Relaxed structures: amorphous SiO2/HfO2 with an oxide layer of 50% Ge and 50% V

Each slab has the added oxide between SiO2 below and HfO2 above. Learned potentials melted, quenched and relaxed it. DFT then relaxed only its middle, for up to 12 steps.

A slab (Ge4Hf24O114Si24V4), relaxed in r2SCAN:
170
Lattice="10.5 0 0 0 10.5 0 0 0 30" pbc="T T F"
O 7.79 6.24 5.504
O 10.41 6.859 5.495
O 4.939 6.402 5.556
O 6.233 4.165 5.729
O 9.533 4.225 5.835
O 2.525 7.428 5.879
O 0.733 9.463 5.866
O 2.498 0.951 6.044
O 7.831 2.153 6.126
Si 6.339 5.727 6.059
Si 9.263 5.832 6.087
O 10.414 1.648 6.151
Si 0.988 7.881 6.215
O 5.089 1.95 6.288
Si 1.001 0.464 6.492
Si 6.422 2.822 6.597
Si 9.294 2.764 6.56
Si 3.802 6.824 6.671
Si 3.625 1.691 6.956
O 2.949 3.075 7.443
O 4.55 7.909 7.636
O 3.467 5.588 7.705
O 6.349 5.993 7.666
O 9.305 6.053 7.711
O 0.857 7.606 7.817
O 0.977 0.293 8.098
O 1.061 4.887 8.054
O 7.126 8.416 8.141
O 3.947 0.714 8.189
O 9.174 3.035 8.184
O 6.599 3.22 8.184
Si 2.572 4.368 8.317
Si 0.24 6.236 8.447
Si 5.906 7.375 8.371
O 9.079 9.995 8.83
O 6.504 0.295 8.934
Si 7.905 3.385 9.161
Si 7.565 9.588 9.16
Si 0.059 10.338 9.319
Si 4.998 0.71 9.406
O 2.799 4.065 9.916
O 8.219 4.774 9.971
O 0.266 6.37 10.027
O 5.583 7.316 9.959
O 5.007 2.142 10.162
O 0.816 9.194 10.186
O 10.277 1.102 10.276
O 7.608 2.348 10.408
O 4.406 10.158 10.475
O 7.428 9.036 10.691
Si 6.186 2.784 11.091
O 6.176 4.382 11.179
Si 6.37 7.918 11.252
Si 2.389 3.727 11.461
O 1.569 2.333 11.556
Si 7.719 5.162 11.565
Si 0.264 6.054 11.609
Si 0.353 1.32 11.732
Si 1.179 8.958 11.752
O 7.14 6.688 11.929
O 1.491 4.994 11.98
Si 4.147 9.719 11.993
O 9.358 5.456 12.053
O 2.765 8.894 12.063
O 0.566 7.547 12.274
O 5.368 8.677 12.327
O 0.664 10.373 12.447
O 3.618 3.299 12.494
O 5.981 2.094 12.56
O 9.721 2.062 12.664
O 3.977 0.529 13.005
Si 4.495 2.092 13.187
O 7.492 4.389 13.156
V 9.891 1.937 14.371
Ge 6.857 5.185 14.489
O 1.176 1.72 14.602
O 4.589 2.434 14.8
O 5.551 6.337 14.778
O 9.098 0.679 14.875
O 8.286 6.341 14.874
O 9.291 3.389 15.262
O 2.042 9.402 15.507
Ge 1.93 0.681 15.757
O 6.572 4.1 15.863
O 9.88 8.309 15.885
O 7.174 8.534 15.899
Ge 5.613 2.685 16.193
V 8.419 7.387 16.173
Hf 5.526 7.435 16.382
O 1.062 3.674 16.523
O 6.786 1.451 16.606
Ge 0.746 9.037 16.642
O 3.298 1.096 16.684
V 10.034 4.014 16.698
O 0.456 0.334 16.864
O 10.014 5.774 16.916
O 7.049 6.358 17.047
O 3.651 6.868 17.226
O 4.95 2.825 17.936
O 9.503 2.925 18.13
O 1.096 8.143 18.105
O 8.755 7.779 18.435
O 5.711 8.063 18.419
Hf 7.076 1.081 18.496
O 1.806 2.502 18.629
O 8.849 0.142 18.653
O 5.3 0.174 18.685
Hf 3.527 1.269 18.686
O 1.929 5.473 18.724
O 1.903 0.019 18.836
O 5.154 5.471 18.784
V 3.506 6.281 18.793
Hf 0.187 1.219 18.879
Hf 10.441 6.456 18.859
O 8.722 5.339 18.998
Hf 7.047 6.511 19.107
O 7.104 2.661 19.726
O 3.395 7.688 19.809
Hf 5.274 3.81 20.013
Hf 8.871 3.725 20.112
Hf 1.849 3.795 20.137
Hf 1.758 9.03 20.109
Hf 8.816 9.08 20.087
Hf 5.396 9.169 20.084
O 3.715 2.553 20.285
O 0.034 7.823 20.379
O 0.015 2.537 20.45
O 0.155 5.07 20.504
O 7.128 7.88 20.54
O 0.061 10.342 20.536
O 7.068 10.377 20.5
O 6.931 5.029 20.619
O 3.55 5.051 20.561
O 3.603 10.173 20.583
O 1.819 3.908 22.221
O 5.317 3.907 22.221
O 8.818 3.908 22.222
O 1.816 9.158 22.222
O 5.318 9.158 22.224
O 8.818 9.158 22.224
O 1.819 1.183 22.417
O 5.321 1.182 22.417
O 8.818 1.182 22.422
O 1.821 6.433 22.414
O 5.318 6.433 22.418
O 8.819 6.431 22.421
Hf 0.069 0.069 22.709
Hf 3.568 0.07 22.706
Hf 7.068 0.069 22.711
Hf 0.07 5.319 22.705
Hf 3.569 5.319 22.706
Hf 7.067 5.319 22.706
Hf 1.82 2.655 23.804
Hf 5.319 2.654 23.804
Hf 8.819 2.654 23.806
Hf 1.82 7.903 23.804
Hf 5.318 7.904 23.807
Hf 8.82 7.904 23.807
O 0.069 1.506 24.231
O 3.57 1.507 24.231
O 7.068 1.506 24.235
O 0.069 3.945 24.175
O 3.568 3.947 24.177
O 7.065 3.946 24.177
O 0.072 6.754 24.23
O 3.569 6.756 24.233
O 7.067 6.757 24.231
O 0.069 9.194 24.179
O 3.565 9.197 24.176
O 7.068 9.196 24.182

A slab (Ge4Hf24O114Si24V4), relaxed in r2SCAN:
170
Lattice="10.5 0 0 0 10.5 0 0 0 30" pbc="T T F"
O 7.074 5.351 5.483
O 8.519 3.264 5.554
O 4.987 6.878 5.643
O 9.658 9.838 5.675
O 0.181 1.954 5.822
O 0.359 4.674 5.835
O 10.15 7.222 5.846
O 5.812 2.971 5.921
O 2.232 6.563 5.913
O 7.643 7.976 5.924
O 3.707 4.437 5.958
Si 6.57 6.749 6.133
Si 9.993 3.36 6.246
Si 7.146 3.866 6.152
Si 3.713 6.039 6.306
Si 0.732 6.16 6.414
Si 9.18 8.419 6.35
Si 0.029 0.477 6.474
O 3.584 1.677 6.566
Si 4.358 3.107 6.655
O 1.559 10.446 6.682
Si 2.772 0.63 7.525
O 6.54 6.491 7.722
O 7.267 3.893 7.776
O 9.779 0.637 7.919
O 9.819 3.483 7.857
O 3.912 6.239 7.91
O 0.684 6.24 8.044
O 9.44 8.628 7.969
O 3.672 9.899 8.126
O 4.418 3.445 8.225
Si 8.556 4.02 8.731
Si 5.299 6.483 8.734
O 2.139 1.494 8.753
Si 9.726 9.904 8.995
O 8.817 5.601 9.054
O 5.165 7.971 9.318
Si 10.298 6.166 9.455
Si 3.975 9.045 9.5
Si 4.55 3.871 9.826
O 5.273 5.344 9.837
O 0.589 9.989 9.836
O 8.401 9.895 9.908
O 8.476 3.034 10.003
O 2.612 8.308 9.984
Si 2.064 2.27 10.164
O 2.978 3.632 10.224
O 0.061 7.588 10.162
O 0.521 2.482 10.523
Si 1.169 8.673 10.599
O 10.426 5.261 10.845
O 4.537 9.894 10.753
Si 9.524 2.475 11.126
O 5.526 3.35 11.089
O 2.743 1.345 11.319
Si 8.309 10.152 11.502
O 7.777 5.417 11.612
O 9.081 1.054 11.698
O 6.794 10.158 11.984
Ge 6.22 4.678 12.141
Si 9.325 5.045 12.065
O 1.271 8.981 12.171
Si 5.304 9.611 12.159
O 9.118 9.045 12.341
O 9.415 3.458 12.387
O 4.765 5.645 12.429
O 5.23 8.132 12.776
V 3.191 1.106 12.982
O 4.574 0.093 13.229
Ge 0.009 9.512 13.317
O 9.862 5.694 13.453
Si 4.585 6.834 13.546
O 1.932 0.412 13.665
O 6.793 4.339 13.771
O 3.568 2.58 13.874
O 3.081 7.176 14.052
O 1.307 4.085 14.268
O 9.941 0.239 14.436
O 0.21 8.369 14.643
Si 10.498 4.938 14.757
O 5.447 6.33 14.831
V 2.486 3.152 15.138
Si 6.651 5.26 15.133
Hf 1.873 7.671 15.574
O 9.546 4.219 15.81
O 0.611 6.074 15.801
O 7.827 6.167 15.758
O 1.712 1.901 15.932
O 2.024 9.72 16.122
O 6.292 4.08 16.232
Hf 10.02 9.787 16.21
O 3.377 3.95 16.298
O 4.144 0.822 16.596
O 3.452 7.09 16.755
O 8.187 9.588 16.838
V 2.633 0.627 17.022
Hf 9.309 5.903 17.11
O 0.368 8.145 17.322
O 8.185 1.789 17.444
Ge 7.238 3.239 17.435
O 0.083 0.282 17.876
O 5.238 8.843 17.875
V 4.276 7.475 18.147
O 8.313 4.38 18.21
O 2.547 2.158 18.334
Hf 3.841 3.628 18.348
O 8.219 7.248 18.265
Hf 7.194 8.981 18.407
O 5.829 2.873 18.476
O 2.639 10.267 18.648
O 5.466 6.292 18.684
O 2.72 5.133 18.765
Hf 9.032 1.051 19.079
O 10.022 5.79 19.055
Hf 0.923 9.203 19.079
O 3.031 7.851 19.305
O 7.022 0.238 19.507
O 10.35 2.488 19.492
O 9.22 9.303 19.558
Hf 9.41 4.043 20.051
Hf 9.107 7.279 20.144
Hf 2.683 1.181 20.201
Hf 5.948 1.765 20.288
O 7.867 2.543 20.316
O 4.093 2.788 20.257
Hf 2.199 6.205 20.299
O 6.962 7.929 20.337
O 0.663 7.653 20.355
Ge 6.047 6.392 20.474
O 1.002 0.041 20.675
O 4.364 0.272 20.737
O 7.67 5.47 20.717
O 4.387 5.688 20.829
O 0.76 4.88 20.877
O 2.5 1.3 22.391
O 6.005 1.296 22.391
O 9.502 1.299 22.394
O 6.004 6.547 22.388
O 9.505 6.548 22.388
O 2.499 6.55 22.393
O 2.503 4.021 22.588
O 6.003 4.019 22.581
O 9.504 4.019 22.59
O 2.502 9.272 22.59
O 6.004 9.268 22.584
O 9.502 9.271 22.585
Hf 0.753 5.136 22.877
Hf 4.253 5.135 22.872
Hf 7.754 5.134 22.871
Hf 0.751 10.386 22.877
Hf 4.253 10.384 22.873
Hf 7.753 10.386 22.875
Hf 2.503 2.548 23.977
Hf 6.003 2.549 23.974
Hf 9.502 2.548 23.981
Hf 2.502 7.799 23.978
Hf 6.003 7.797 23.974
Hf 9.502 7.797 23.974
O 4.252 1.252 24.346
O 4.255 6.501 24.347
O 7.754 6.503 24.344
O 0.752 1.254 24.352
O 7.753 1.253 24.351
O 0.753 3.696 24.404
O 4.254 3.694 24.399
O 7.749 3.696 24.401
O 0.75 6.503 24.351
O 0.75 8.946 24.402
O 4.254 8.943 24.401
O 7.752 8.945 24.401

A slab (Ge4Hf24O114Si24V4), relaxed in r2SCAN:
170
Lattice="10.5 0 0 0 10.5 0 0 0 30" pbc="T T F"
O 1.726 0.815 5.454
O 8.563 4.352 5.508
O 8.873 7.211 5.587
O 9.904 9.843 5.575
O 4.494 1.259 5.653
O 7.326 1.817 5.778
O 9.898 2.016 5.812
O 2.766 3.223 5.835
Si 0.227 0.651 6.116
Si 2.967 1.622 6.146
O 5.592 3.574 6.059
O 6.58 5.995 6.116
Si 8.563 2.838 6.193
Si 8.208 5.837 6.163
Si 5.797 2.002 6.321
O 1.761 5.754 6.34
Si 9.53 8.482 6.403
Si 2.728 4.519 6.789
Si 5.654 4.928 6.925
O 0.451 7.987 6.957
O 4.114 5.325 7.05
Si 1.43 6.865 7.491
O 8.553 8.902 7.616
O 0.432 0.506 7.732
O 2.876 1.287 7.74
O 8.64 5.703 7.734
O 8.455 3.114 7.807
O 5.712 1.647 7.892
O 2.737 7.598 8.121
O 2.188 3.916 8.204
O 6.353 4.644 8.371
Si 7.969 4.474 8.581
Si 1.719 0.686 8.715
O 0.811 6.047 8.743
O 6.681 10.021 9.034
Si 8.082 9.222 9.113
Si 5.954 0.935 9.297
Si 1.645 4.827 9.411
O 2.18 9.788 9.366
Si 2.795 8.327 9.568
O 7.897 7.831 9.937
O 1.369 1.599 10.008
O 9.111 10.142 9.99
O 8.359 4.499 10.125
O 4.333 8.273 10.098
O 4.602 0.668 10.166
O 6.868 1.915 10.206
O 2.93 5.311 10.3
O 0.601 4.158 10.412
O 1.942 7.619 10.79
Si 1.36 1.397 11.632
Si 2.601 6.317 11.551
Si 7.753 7.723 11.554
Si 9.245 10.281 11.615
Si 8.241 4.667 11.73
Si 4.705 8.2 11.69
Si 4.337 0.599 11.779
Si 6.999 1.937 11.825
O 0.265 0.23 11.983
Si 0.615 4.229 12.03
O 7.823 6.193 12.042
O 6.27 8.167 11.968
O 2.876 1.159 12.118
O 8.222 0.922 12.195
O 8.813 8.801 12.198
O 7.272 3.475 12.272
O 3.924 6.894 12.297
O 4.244 9.591 12.358
O 5.584 1.412 12.456
O 0.986 2.732 12.472
O 9.627 4.518 12.534
O 1.593 5.461 12.503
O 3.589 3.59 14.322
O 2.727 1.293 15.58
V 3.781 2.744 15.628
O 5.528 2.475 15.856
O 10.441 3.93 16.611
O 0.035 6.973 16.635
O 0.15 0.234 16.799
Ge 1.966 0.467 16.938
O 5.359 5.848 16.948
O 3.258 3.704 17.028
O 6.647 0.25 17.073
O 2.031 9.074 17.141
Ge 6.397 2.026 17.317
O 8.066 2.452 17.407
V 10.414 5.396 17.378
O 5.633 8.386 17.808
O 8.428 8.672 17.799
Hf 9.927 1.849 17.941
Hf 0.031 8.692 17.911
O 3.665 0.189 17.972
V 6.948 9.425 18.083
O 1.654 1.716 18.228
O 8.983 5.437 18.277
V 5.163 6.638 18.29
Ge 2.747 4.391 18.522
O 1.315 5.284 18.451
O 5.202 2.291 18.584
Ge 2.987 9.239 18.767
O 9.321 0.322 19.103
O 3.554 7.648 19.134
O 4.002 5.4 19.203
O 6.458 6.37 19.381
O 0.428 7.441 19.412
O 1.37 9.765 19.4
Hf 3.646 1.562 19.566
O 10.102 3.097 19.598
O 6.776 10.02 19.749
O 2.595 3.315 19.936
O 7.208 3.433 19.933
Hf 8.746 4.653 20.101
O 3.669 10.143 20.42
O 8.729 6.731 20.724
Hf 8.81 10.462 20.995
Hf 3.583 6.643 21.064
O 4.993 1.672 21.185
Hf 0.885 3.08 21.219
Hf 0.144 7.005 21.3
O 10.401 1.193 21.413
Hf 5.975 3.482 21.38
O 10.327 4.838 21.409
Hf 6.773 6.856 21.355
O 5.073 8.111 21.416
Hf 5.651 10.142 21.449
Hf 1.456 10.175 21.367
O 5.108 5.348 21.497
O 10.192 9.021 21.513
O 2.332 1.536 21.741
O 7.473 1.201 21.85
O 2.305 5.314 21.78
O 2.23 8.242 21.79
O 7.534 4.917 21.898
O 7.48 8.8 21.857
O 1.038 3.259 23.459
O 6.288 3.259 23.466
O 1.036 6.76 23.461
O 6.286 6.761 23.466
O 1.036 10.258 23.461
O 6.285 10.26 23.466
O 3.567 3.26 23.659
O 8.815 3.26 23.663
O 3.565 6.759 23.66
O 8.813 6.763 23.664
O 3.563 10.26 23.66
O 8.813 10.261 23.663
Hf 2.453 1.51 23.944
Hf 2.454 5.008 23.944
Hf 7.703 5.011 23.95
Hf 2.451 8.509 23.944
Hf 7.702 1.511 23.951
Hf 7.7 8.511 23.953
Hf 5.038 3.258 25.05
Hf 10.291 3.26 25.047
Hf 5.036 6.758 25.05
Hf 10.289 6.76 25.047
Hf 10.289 10.259 25.047
Hf 5.035 10.259 25.051
O 1.084 1.51 25.415
O 6.333 1.509 25.423
O 1.085 5.007 25.415
O 6.333 5.009 25.42
O 1.084 8.51 25.418
O 6.332 8.509 25.425
O 3.891 1.51 25.473
O 9.144 1.511 25.476
O 3.892 5.01 25.474
O 9.145 5.012 25.475
O 3.891 8.509 25.472
O 9.144 8.512 25.476

A slab (Ge4Hf24O114Si24V4), relaxed in r2SCAN:
170
Lattice="10.5 0 0 0 10.5 0 0 0 29" pbc="T T F"
O 0.976 9.902 5.048
O 9.453 1.031 5.056
O 2.692 1.472 5.068
O 3.424 9.337 5.241
O 3.265 4.152 5.29
O 4.354 6.725 5.314
O 9.105 8.671 5.254
O 8.498 3.562 5.437
Si 9.963 10.041 5.567
O 0.69 3.065 5.686
O 5.934 4.643 5.726
Si 2.359 10.477 5.663
Si 2.338 2.895 5.818
O 8.193 6.123 5.781
Si 9.647 2.476 5.851
Si 4.397 5.188 5.929
Si 4.208 8.184 6.061
Si 7.524 4.675 6.166
O 5.645 8.907 6.339
Si 8.807 7.499 6.387
O 9.979 10.101 7.189
O 2.252 0.192 7.295
O 10.143 7.243 7.251
O 9.347 2.107 7.414
O 2.799 2.696 7.375
O 3.351 7.867 7.414
O 7.481 0.161 7.541
O 3.961 5.355 7.497
O 7.769 8.031 7.494
Si 6.704 9.219 7.524
O 7.533 4.379 7.752
Si 9.003 0.622 7.971
Si 2.952 1.328 8.239
Si 3.072 6.487 8.249
O 1.5 6.109 8.383
O 4.458 0.77 8.503
Si 0.034 6.775 8.732
O 5.814 9.033 8.866
O 9.304 5.791 9.048
Si 7.877 5.036 9.189
O 9.033 0.63 9.591
O 6.535 5.875 9.603
Si 5.224 10.329 9.613
O 2.204 1.276 9.683
O 3.804 6.54 9.673
O 0.026 7.808 10.021
O 6.512 0.394 10.406
O 8.32 4.043 10.4
Si 5.126 5.974 10.418
O 4.011 10.017 10.626
Si 8.074 0.278 10.876
Si 2.94 0.685 11.022
O 4.771 4.488 10.981
O 8.609 9.272 11.327
Si 9.663 7.993 11.442
O 5.313 7.134 11.542
O 3.755 1.947 11.592
Ge 9.22 4.811 11.743
O 8.901 6.56 11.726
O 0.474 4.621 11.924
O 1.927 10.379 12.026
O 8.084 1.41 12.052
Si 4.362 3.366 12.094
O 2.82 7.182 12.586
O 5.812 2.94 12.737
O 0.144 8.279 12.747
Si 4.435 7.565 12.824
O 3.066 4.035 12.866
V 2.178 8.843 12.934
Si 7.406 2.587 12.983
O 8.306 3.968 12.951
O 3.958 9.127 13.109
Si 1.466 4.266 13.206
O 0.81 2.933 13.865
O 5.378 6.98 13.996
O 1.393 5.482 14.29
O 7.571 2.165 14.545
O 1.671 8.95 14.537
O 8.409 7.075 14.715
V 6.816 6.515 14.962
O 6.749 4.812 15.121
Hf 10.147 8.333 15.082
O 8.743 9.688 15.195
O 2.226 1.131 15.318
Ge 1.057 2.379 15.516
V 7.81 3.476 15.753
O 9.241 4.174 15.758
Si 1.608 5.563 15.913
O 3.989 8.755 15.896
O 3.074 6.052 16.343
O 1.436 3.965 16.392
O 0.489 6.756 16.351
O 6.295 7.032 16.441
Hf 2.578 9.969 16.383
O 10.33 1.976 16.689
O 4.822 3.433 16.68
O 0.467 9.495 16.664
Ge 7.871 9.898 16.701
O 6.23 10.416 16.675
Hf 4.401 7.315 17.158
O 7.409 2.935 17.321
O 8.093 8.412 17.597
O 3.736 0.529 17.679
O 8.629 0.469 17.887
O 2.39 8.506 18.02
V 5.593 3.451 18.056
Ge 5.336 0.026 18.247
O 1.699 1.66 18.181
Hf 0.439 3.402 18.345
O 6.253 5.049 18.273
Hf 0.155 0.312 18.365
O 1.324 5.336 18.444
Hf 0.562 7.321 18.525
O 5.133 8.758 18.522
O 5.91 1.665 18.733
O 9.229 4.184 18.733
O 4.019 6.674 19.124
O 4.08 3.524 19.228
O 9.345 6.709 19.344
O 10.181 9.065 19.292
Hf 7.921 1.699 19.536
O 9.929 1.82 19.477
Hf 3.093 1.577 19.62
Hf 7.843 5.242 19.617
Hf 8.209 8.5 19.602
Hf 2.885 5.157 19.709
Hf 3.38 8.743 19.776
O 4.401 0.028 20.023
O 1.687 3.38 20.124
O 7.268 10.342 20.087
O 1.825 10.414 20.06
O 7.047 3.425 20.201
O 6.946 7.015 20.188
O 1.743 7.087 20.187
O 2.93 1.682 21.793
O 8.181 1.681 21.795
O 2.929 5.175 21.791
O 8.179 5.178 21.796
O 2.928 8.681 21.789
O 8.177 8.679 21.794
O 0.402 1.684 21.989
O 5.652 1.677 21.983
O 0.4 5.179 21.987
O 5.651 5.173 21.988
O 0.4 8.681 21.989
O 5.65 8.675 21.985
Hf 1.519 3.432 22.277
Hf 6.769 3.426 22.276
Hf 1.514 6.929 22.273
Hf 6.765 6.925 22.277
Hf 1.516 10.432 22.275
Hf 6.767 10.427 22.276
Hf 4.184 1.675 23.377
Hf 9.432 1.681 23.38
Hf 4.181 5.173 23.377
Hf 9.432 5.178 23.38
Hf 4.178 8.675 23.374
Hf 9.429 8.678 23.379
O 2.884 6.93 23.744
O 2.886 10.427 23.748
O 0.081 3.432 23.806
O 2.888 3.43 23.753
O 5.331 3.422 23.802
O 8.138 3.429 23.753
O 0.076 6.928 23.802
O 5.325 6.923 23.8
O 8.134 6.932 23.751
O 0.077 10.431 23.801
O 5.328 10.425 23.798
O 8.135 10.429 23.751

A slab (Ge4Hf24O114Si24V4), relaxed in r2SCAN:
170
Lattice="10.5 0 0 0 10.5 0 0 0 30" pbc="T T F"
O 9.097 1.572 5.443
O 8.231 4.339 5.531
O 7.171 6.848 5.533
O 8.261 9.441 5.588
O 0.413 10.182 5.832
Si 9.341 0.075 6.094
Si 8.939 3.014 6.235
O 5.529 4.785 6.203
Si 7.1 5.345 6.213
Si 7.196 8.347 6.221
O 5.653 8.899 6.238
O 3.192 10.084 6.184
O 5.599 0.946 6.417
O 10.487 3.394 6.746
O 2.897 3.779 6.656
Si 4.717 10.113 6.804
Si 1.708 10.411 6.816
O 1.726 1.472 7.254
O 7.702 2.66 7.258
Si 1.526 3.075 7.32
Si 4.393 4.19 7.262
Si 6.295 1.896 7.555
O 9.164 0.213 7.712
O 7.541 5.536 7.773
O 7.702 8.119 7.75
O 5.116 2.912 7.957
O 1.435 9.415 8.072
O 4.487 10.1 8.413
O 4.138 5.215 8.494
O 6.744 0.899 8.747
Si 7.386 6.855 8.717
O 1.603 3.578 8.853
Si 8.28 0.438 9.032
O 5.848 6.997 9.216
O 9.311 4.026 9.577
Si 5.182 5.579 9.706
Si 1.604 9.264 9.671
Si 0.422 3.958 9.991
O 6.471 4.565 9.988
O 8.314 6.403 9.972
Si 4.443 9.819 10.018
O 0.734 7.979 10.069
O 3.121 8.9 10.124
O 1.242 0.197 10.333
O 8.763 0.062 10.41
Si 8.076 4.808 10.378
O 0.766 5.381 10.678
O 5.704 9.111 10.734
O 4.214 0.651 10.931
O 0.51 2.715 10.997
O 4.293 5.727 11.013
Si 0.823 6.897 11.276
Si 0.944 1.266 11.509
O 8.229 4.431 11.932
O 2.244 7.081 12.039
O 10.057 7.295 12.185
O 7.364 7.736 12.244
Si 3.725 6.476 12.327
Si 6.015 8.625 12.262
O 2.28 1.505 12.414
O 10.285 0.732 12.468
Si 3.729 0.82 12.476
O 4.811 7.62 12.74
O 7.405 1.935 13.149
Si 8.759 7.673 13.056
O 6.244 9.949 13.191
O 3.517 9.882 13.267
O 4.814 1.607 13.379
Ge 7.884 3.601 13.45
O 3.551 5.347 13.467
Si 6.268 0.968 13.792
O 8.841 9.133 13.779
Ge 10.113 10.266 13.867
O 1.005 9.177 14.09
O 6.532 4.481 14.226
O 8.699 6.54 14.197
O 1.014 5.616 14.271
O 9.335 3.635 14.405
Si 2.429 4.869 14.542
O 2.124 3.276 14.551
V 2.571 9.491 14.705
O 10.154 0.837 15.2
Hf 9.822 5.415 15.275
O 6.496 0.946 15.419
O 2.93 8.159 15.629
O 2.469 0.385 15.668
Hf 1.202 1.981 15.672
V 6.599 5.506 15.709
O 6.672 7.324 15.719
O 2.913 5.312 16.012
O 8.011 4.995 16.392
O 0.063 6.48 16.825
V 7.441 0.724 16.933
O 5.448 5.339 16.889
O 7.969 9.522 16.96
Hf 2.107 6.731 17.055
O 8.654 1.791 17.201
Ge 7.231 7.939 17.248
O 0.705 2.884 17.252
O 8.287 6.919 18.195
O 6.545 0.866 18.353
O 3.519 7.23 18.371
O 1.516 5.399 18.543
O 6.074 7.83 18.595
O 1.125 8.181 18.633
O 1.166 0.557 18.721
O 4.047 1.473 18.745
O 3.78 4.182 18.81
Hf 10.186 2.342 18.925
O 9.472 4.339 18.914
Hf 5.038 5.929 18.966
Hf 10.156 6.321 19.01
O 6.192 4.116 19.055
Ge 0.102 9.622 19.304
O 9.294 0.392 19.364
V 4.712 2.807 19.509
O 9.442 8.378 19.811
Hf 2.604 0.763 20.211
Hf 7.471 0.848 20.242
Hf 7.832 4.361 20.232
Hf 2.281 4.548 20.219
Hf 7.554 7.731 20.223
Hf 2.578 7.863 20.195
O 3.578 9.572 20.265
O 8.661 2.527 20.395
O 1.055 2.708 20.427
O 3.639 6.082 20.55
O 6.277 6.126 20.638
O 8.796 6.083 20.602
O 6.089 2.321 20.698
O 1.004 6.196 20.742
O 6.716 9.559 20.707
O 3.583 2.705 20.811
O 1.111 9.637 20.781
O 2.205 0.839 22.356
O 7.457 0.846 22.363
O 2.207 4.343 22.358
O 7.457 4.337 22.363
O 2.206 7.841 22.361
O 7.456 7.841 22.362
O 4.929 0.842 22.552
O 10.178 0.84 22.552
O 4.929 4.34 22.556
O 10.179 4.342 22.554
O 4.93 7.84 22.557
O 10.178 7.841 22.555
Hf 0.793 2.591 22.838
Hf 6.046 2.591 22.848
Hf 0.794 6.092 22.844
Hf 6.043 6.09 22.846
Hf 0.794 9.591 22.842
Hf 6.044 9.592 22.843
Hf 3.457 0.839 23.942
Hf 8.71 0.841 23.947
Hf 3.457 4.339 23.944
Hf 8.709 4.34 23.947
Hf 3.458 7.839 23.945
Hf 8.708 7.84 23.946
O 2.163 2.592 24.311
O 7.414 2.594 24.326
O 2.163 6.091 24.319
O 7.414 6.092 24.319
O 2.163 9.595 24.317
O 7.414 9.594 24.317
O 4.604 2.588 24.37
O 9.857 2.59 24.367
O 4.605 6.089 24.37
O 9.856 6.091 24.37
O 4.604 9.59 24.367
O 9.856 9.591 24.37
